Relaxed crystal structures

NiRuP (P-62m), relaxed in r2SCAN:
{"group": "P-62m", "cell": {"a": 6.115, "c": 3.425}, "sites": [["Ru", "3f", 0.2706, 0, 0], ["Ni", "3g", 0.6134, 0, 0.5], ["P", "2c", "1/3", "2/3", 0], ["P", "1b", 0, 0, 0.5]]}

ReNiP (P-62m), relaxed in r2SCAN:
{"group": "P-62m", "cell": {"a": 5.748, "c": 3.705}, "sites": [["Ni", "3f", 0.2545, 0, 0], ["Re", "3g", 0.5867, 0, 0.5], ["P", "2c", "1/3", "2/3", 0], ["P", "1b", 0, 0, 0.5]]}

Co3Ni2RuP3 (Amm2), relaxed in LDA:
{"group": "Amm2", "cell": {"a": 3.415, "b": 9.505, "c": 5.897}, "sites": [["Co", "2a", 0, 0, 0.26], ["Co", "4d", 0, 0.1322, 0.8825], ["Ru", "2b", 0.5, 0, 0.6148], ["Ni", "4e", 0.5, 0.2882, 0.6799], ["P", "4d", 0, 0.3369, 0.0098], ["P", "2b", 0.5, 0, 0.0123]]}

CoNiP (Pnma), relaxed in LDA:
{"group": "Pnma", "cell": {"a": 5.722, "b": 3.337, "c": 6.428}, "sites": [["Co", "4c", 0.8592, 0.25, 0.0687], ["Ni", "4c", 0.9685, 0.25, 0.6577], ["P", "4c", 0.2367, 0.25, 0.1249]]}

Co2Ni3IrP3 (Amm2), relaxed in LDA:
{"group": "Amm2", "cell": {"a": 3.313, "b": 9.79, "c": 6.043}, "sites": [["Ir", "2a", 0, 0, 0.272], ["Co", "4d", 0, 0.1326, 0.8731], ["Ni", "2b", 0.5, 0, 0.6215], ["Ni", "4e", 0.5, 0.2911, 0.669], ["P", "4d", 0, 0.3301, 0.0217], ["P", "2b", 0.5, 0, 0.9889]]}

Co2Ni3RuP3 (Amm2), relaxed in r2SCAN:
{"group": "Amm2", "cell": {"a": 3.337, "b": 9.931, "c": 6.076}, "sites": [["Ru", "2a", 0, 0, 0.272], ["Co", "4d", 0, 0.133, 0.8743], ["Ni", "2b", 0.5, 0, 0.6238], ["Ni", "4e", 0.5, 0.2896, 0.6694], ["P", "4d", 0, 0.331, 0.0181], ["P", "2b", 0.5, 0, 0.9938]]}

FeCoNi2P2 (P21/m), relaxed in r2SCAN:
{"group": "P2_1/m", "cell": {"a": 5.916, "b": 3.346, "c": 6.568, "beta": 88.79}, "sites": [["Fe", "2e", 0.8638, 0.25, 0.0683], ["Co", "2e", 0.3631, 0.25, 0.4332], ["Ni", "2e", 0.9616, 0.25, 0.6572], ["Ni", "2e", 0.4707, 0.25, 0.846], ["P", "2e", 0.2473, 0.25, 0.1316], ["P", "2e", 0.7382, 0.25, 0.3768]]}

FeCo2Ni3P3 (Amm2), relaxed in r2SCAN:
{"group": "Amm2", "cell": {"a": 3.314, "b": 10.089, "c": 5.741}, "sites": [["Fe", "2a", 0, 0, 0.259], ["Co", "4d", 0, 0.131, 0.8653], ["Ni", "2b", 0.5, 0, 0.6003], ["Ni", "4e", 0.5, 0.3028, 0.6958], ["P", "4d", 0, 0.3309, -0.0037], ["P", "2b", 0.5, 0, -0.0071]]}

CoNiP (Pnma), relaxed in r2SCAN:
{"group": "Pnma", "cell": {"a": 5.831, "b": 3.377, "c": 6.471}, "sites": [["Co", "4c", 0.8607, 0.25, 0.0693], ["Ni", "4c", 0.9674, 0.25, 0.6568], ["P", "4c", 0.236, 0.25, 0.1243]]}
